Relaxed surfaces of SiGdGeLiN4 (I-4)

Miller indices refer to the conventional cell with roughly a = 5.1 Å, c = 7.0 Å. A slab's termination, or an adsorbate's site, needn't be the most stable one. Unless it was free, the lattice is the bulk crystal's, which may come from another functional.

A (101) slab (8 Gd, 8 Ge, 8 Li, 32 N and 8 Si atoms, net moment 0.2 μB), relaxed in r2SCAN with the first 30 atoms held:
64
Lattice="5.0402 0 0 -0.2044 8.8448 0 0 0 31.9411" pbc="T T F"
N 1.81 2.129 12.285
N 4.228 6.551 12.285
Gd 4.632 2.746 12.865
Gd 2.009 7.169 12.865
N 3.854 0.643 13.648
N 1.232 5.065 13.648
Ge 2.112 1.252 13.901
Ge 4.529 5.674 13.901
N 3.713 4.135 14.56
N 1.091 8.557 14.56
Si 2.009 4.18 14.936
Si 4.427 8.602 14.936
N 1.487 2.524 15.11
N 3.905 6.946 15.11
Li 4.529 2.685 15.971
Li 1.907 7.108 15.971
N 4.228 0.574 16.425
N 1.606 4.996 16.425
Gd 2.01 1.191 17.006
Gd 4.427 5.614 17.006
N 3.65 3.51 17.788
N 1.027 7.933 17.788
Ge 1.907 4.119 18.041
Ge 4.325 8.542 18.041
N 1.091 2.58 18.7
N 3.509 7.002 18.7
Si 4.427 2.625 19.076
Si 1.805 7.047 19.076
N 3.905 0.969 19.251
N 1.282 5.391 19.251
Li 2.415 1.46 8.017
N 4.005 2.754 8.087
N 1.787 8.303 8.213
Gd 4.655 8.715 8.698
Gd 2.656 4.343 8.812
N 3.869 6.69 9.517
N 1.538 2.356 9.611
Ge 4.769 2.667 9.731
Ge 2.097 7.31 9.723
N 1.34 5.739 10.444
N 4.003 1.216 10.626
Si 2.272 1.312 10.826
N 4.107 4.105 10.83
Si 4.679 5.773 10.761
N 1.489 8.526 11.044
Li 2.076 4.221 11.703
Li 4.559 8.65 11.809
Li 1.961 1.01 19.848
Li 4.409 5.404 19.938
N 4.007 3.452 20.552
N 1.513 7.927 20.58
Gd 1.545 4.016 21.139
Gd 3.956 8.347 21.066
N 0.282 5.773 22.129
Ge 3.978 2.779 22.3
Ge 1.354 7.224 22.325
N 3.105 1.165 22.52
N 0.662 2.559 22.713
Si 1.476 1.163 22.871
Si 3.841 5.604 22.877
N 3.015 7.039 22.994
N 3.089 4.167 23.077
N 0.465 8.59 23.148
Li 3.726 8.65 23.885

A (100) slab (10 Gd, 10 Ge, 10 Li, 40 N and 10 Si atoms), relaxed in r2SCAN:
80
Lattice="8.6707 0 0 2.5735 8.2805 0 0 0 28.4881" pbc="T T F"
N 3.979 0.211 8.158
N 9.601 4.351 8.158
N 0.627 1.361 8.261
N 6.249 5.501 8.261
Gd 2.885 1.949 8.716
Gd 8.507 6.089 8.716
Ge 8.744 2.987 8.964
Ge 5.695 7.127 8.964
Si 0.209 0.088 9.215
Li 5.64 1.008 9.196
Si 5.831 4.228 9.215
Li 2.591 5.148 9.196
N 6.892 2.967 9.424
N 3.843 7.107 9.424
N 7.427 0.044 10.106
N 4.379 4.185 10.106
N 4.211 1.417 10.718
N 9.452 2.702 10.698
N 9.834 5.557 10.718
N 6.403 6.842 10.698
Gd 7.159 1.976 11.58
Ge 4.156 3.012 11.588
Gd 4.111 6.117 11.58
Ge 9.778 7.152 11.588
Si 9.839 4.089 11.659
Si 6.791 8.229 11.659
Li 1.441 1.267 11.921
Li 7.063 5.407 11.921
N 2.709 3.784 12.474
N 8.331 7.924 12.474
N 3.014 0.214 12.897
N 8.636 4.354 12.897
N 5.349 2.837 13.033
N 2.3 6.977 13.033
N 8.636 1.455 13.345
N 5.588 5.596 13.345
Li 5.802 1.085 14.238
Gd 2.933 2.164 14.24
Ge 8.502 3.074 14.239
Si 5.572 4.109 14.239
Li 2.753 5.225 14.238
Gd 8.555 6.305 14.24
Ge 5.454 7.214 14.239
Si 11.194 8.249 14.239
N 6.997 3.684 15.133
N 3.948 7.824 15.133
N 7.34 0.133 15.446
N 4.292 4.273 15.446
N 1.094 2.823 15.581
N 6.716 6.963 15.581
N 4.414 1.471 16.004
N 10.036 5.611 16.004
Li 1.632 1.008 16.557
Li 7.254 5.148 16.557
Si 9.868 4.05 16.819
Si 6.82 8.19 16.819
Gd 7.056 2.117 16.897
Ge 4.105 3.082 16.89
Gd 4.007 6.258 16.897
Ge 9.727 7.223 16.89
N 2.598 3.608 17.761
N 8.429 4.092 17.779
N 8.22 7.748 17.761
N 5.381 8.232 17.779
N 5.291 2.947 18.372
N 2.242 7.087 18.372
N 7.924 1.568 19.054
N 4.875 5.708 19.054
Si 0.142 0.181 19.262
Li 5.681 0.953 19.282
Si 5.764 4.321 19.262
Li 2.632 5.093 19.282
Ge 8.492 3.331 19.513
Ge 5.443 7.471 19.513
Gd 2.713 2.184 19.762
Gd 8.336 6.324 19.762
N 1.481 0.202 20.217
N 7.104 4.342 20.217
N 1.378 3.744 20.32
N 7.001 7.885 20.32

A (101) slab (4 Gd, 4 Ge, 4 Li, 16 N and 4 Si atoms), relaxed in r2SCAN with the first 14 atoms held:
32
Lattice="5.0402 0 0 -2.4179 4.4224 0 0 0 31.4866" pbc="T T F"
Gd 2.622 1.434 12.411
N -0.199 1.761 13.193
Ge -2.316 4.362 13.446
N -0.573 4.384 14.106
Si 0.204 2.868 14.481
N 1.908 3.203 14.656
Li 2.725 1.373 15.516
N -0.318 2.122 15.971
Gd -2.214 4.301 16.551
N 2.423 0.206 17.334
Ge 0.307 2.807 17.586
N 2.049 2.83 18.246
Si 2.827 1.313 18.622
N -0.51 1.649 18.796
N 1.975 0.669 7.73
Gd 0.08 2.893 8.201
N 2.06 3.21 9.179
Ge 2.527 1.404 9.31
N -0.776 1.5 9.977
Si 2.597 4.385 10.349
N 1.681 0.271 10.557
Li 0.132 2.912 11.282
N 2.075 3.676 11.87
Li -1.998 4.332 19.443
N 2.255 0.618 20.131
Gd 0.591 2.596 20.618
Ge 2.831 0.857 21.916
N -0.38 0.795 22.042
Si -2.009 3.76 22.319
N 2.142 2.381 22.619
N -0.381 3.796 22.651
Li 0.379 2.198 23.419

A (102) slab (16 Gd, 16 Ge, 16 Li, 64 N and 16 Si atoms), relaxed in r2SCAN with the first 60 atoms held:
128
Lattice="10.2831 0 0 -5.1422 12.4293 0 0 0 25.9126" pbc="T T F"
Gd 0 1.961 10.845
Gd 5.141 1.961 10.845
N 3.479 3.657 10.828
N 8.62 3.657 10.828
Li 0 5.069 10.845
Li 5.141 5.069 10.845
Si -0.001 8.176 10.845
Si 5.141 8.176 10.845
Ge -0.001 11.283 10.845
Ge 5.141 11.283 10.845
N 3.729 0.058 11.002
N 8.87 0.058 11.002
N -0.909 9.661 10.971
N 4.233 9.661 10.971
N -3.73 10.985 12.022
N 1.412 10.985 12.022
Ge 2.57 2.942 12.289
Ge 7.712 2.942 12.289
Gd 2.57 6.049 12.289
Gd 7.712 6.049 12.289
N 0.908 7.745 12.272
N 6.049 7.745 12.272
Li -2.572 9.156 12.289
Li 2.57 9.156 12.289
Si -2.572 12.264 12.289
Si 2.57 12.264 12.289
N 1.662 1.32 12.415
N 6.804 1.32 12.415
N 1.158 4.146 12.446
N 6.299 4.146 12.446
N 3.983 2.644 13.466
N 9.125 2.644 13.466
Li 0 0.815 13.733
Li 5.141 0.815 13.733
Si 0 3.922 13.733
Si 5.141 3.922 13.733
Ge -0.001 7.03 13.733
Ge 5.141 7.03 13.733
Gd -0.001 10.137 13.733
Gd 5.141 10.137 13.733
N -1.663 11.833 13.716
N 3.478 11.833 13.716
N -0.909 5.408 13.859
N 4.233 5.408 13.859
N -1.413 8.234 13.89
N 3.728 8.234 13.89
N 1.412 6.731 14.91
N 6.554 6.731 14.91
Gd 2.57 1.796 15.177
Gd 7.712 1.796 15.177
N 0.908 3.492 15.16
N 6.049 3.492 15.16
Li 2.57 4.903 15.177
Li 7.712 4.903 15.177
Si -2.571 8.01 15.177
Si 2.57 8.01 15.177
Ge -2.572 11.117 15.177
Ge 2.57 11.117 15.177
N -3.48 9.496 15.303
N 1.662 9.496 15.303
Li -1.347 9.435 6.96
Li 3.795 9.435 6.96
N -1.417 11.14 7.742
N 3.725 11.14 7.742
N -1.798 7.814 7.828
N 3.343 7.814 7.828
N 4.212 1.513 8.092
N 9.354 1.513 8.092
Ge -0.14 3.089 8.145
Ge 5.002 3.089 8.145
N -1.211 4.517 8.231
N 3.931 4.517 8.231
Gd -0.026 6.57 8.155
Gd 5.116 6.57 8.155
Si -0.456 12.338 8.265
Si 4.686 12.338 8.265
Li 2.307 1.128 8.679
Li 7.449 1.128 8.679
N 1.438 2.924 8.992
N 6.579 2.924 8.992
Si 2.605 4.181 9.38
Si 7.747 4.181 9.38
Ge -2.562 7.229 9.369
Ge 2.579 7.229 9.369
Gd -2.629 10.338 9.425
Gd 2.512 10.338 9.425
N -4.302 12.095 9.351
N 0.84 12.095 9.351
N 1.687 5.613 9.62
N 6.829 5.613 9.62
N 1.155 8.393 9.575
N 6.297 8.393 9.575
N -1.118 6.885 10.54
N 4.023 6.885 10.54
N -4.005 12.311 15.239
N 1.137 12.311 15.239
N -1.155 10.81 16.349
N 3.986 10.81 16.349
Gd -0.036 5.899 16.552
Gd 5.106 5.899 16.552
N -1.645 7.552 16.623
N 3.496 7.552 16.623
Si 0.049 12.076 16.625
Si 5.19 12.076 16.625
N 4.235 1.124 16.661
N 9.377 1.124 16.661
Ge 0.02 2.681 16.691
Ge 5.161 2.681 16.691
Li -0.049 9.113 16.69
Li 5.092 9.113 16.69
N -1.278 3.996 16.931
N 3.864 3.996 16.931
N 1.527 2.533 17.722
N 6.669 2.533 17.722
Si 2.402 3.922 17.706
Si 7.544 3.922 17.706
Ge -2.876 7.088 17.913
Ge 2.266 7.088 17.913
N -4.078 11.637 17.932
N 1.063 11.637 17.932
Gd -2.697 10.098 18.049
Gd 2.444 10.098 18.049
Li 2.268 0.803 18.089
Li 7.409 0.803 18.089
N 1.705 5.383 18.075
N 6.847 5.383 18.075
N 1.026 8.256 18.213
N 6.168 8.256 18.213

A (110) slab (6 Gd, 6 Ge, 6 Li, 24 N and 6 Si atoms), relaxed in r2SCAN with the first 16 atoms held:
48
Lattice="5.0402 0 0 -0.4086 10.0725 0 0 0 25.0027" pbc="T T F"
N 1.895 1.719 11.326
N 1.691 6.755 11.326
Ge 2.52 0 11.682
Li -0.102 2.518 11.682
Ge 2.316 5.037 11.682
Li -0.306 7.554 11.682
N 4.058 4.482 12.039
N 3.854 9.518 12.039
N 1.5 4.702 13.323
N 1.296 9.738 13.323
Si 0 0 13.5
Gd 2.418 2.519 13.5
Si -0.204 5.037 13.5
Gd 2.214 7.555 13.5
N 4.637 1.69 13.677
N 4.433 6.726 13.677
Li 1.893 0.17 7.43
Li 1.689 5.207 7.43
N -0.142 4.37 7.587
N -0.346 9.406 7.587
Ge 0.064 2.76 8.19
Ge -0.14 7.796 8.19
N 1.56 1.795 8.496
N 1.356 6.831 8.496
Gd 0.005 0.128 9.707
N 4.097 2.323 9.684
Gd -0.2 5.165 9.707
N 3.893 7.359 9.684
Si 2.389 2.533 9.833
Si 2.185 7.569 9.833
N 1.919 4.177 10.122
N 1.715 9.213 10.122
N 4.391 4.271 15.06
N 4.187 9.307 15.06
Li 2.444 0.052 15.29
Ge 4.934 2.496 15.305
Li 2.24 5.088 15.29
Ge 4.729 7.532 15.305
N 1.591 1.885 15.756
N 1.387 6.922 15.756
Si 2.5 2.787 16.859
Si 2.295 7.823 16.859
N 4.096 2.187 16.989
N 3.891 7.223 16.989
Gd 4.767 4.952 17.193
Gd 4.562 9.988 17.193
N 2.039 4.284 17.374
N 1.834 9.32 17.374
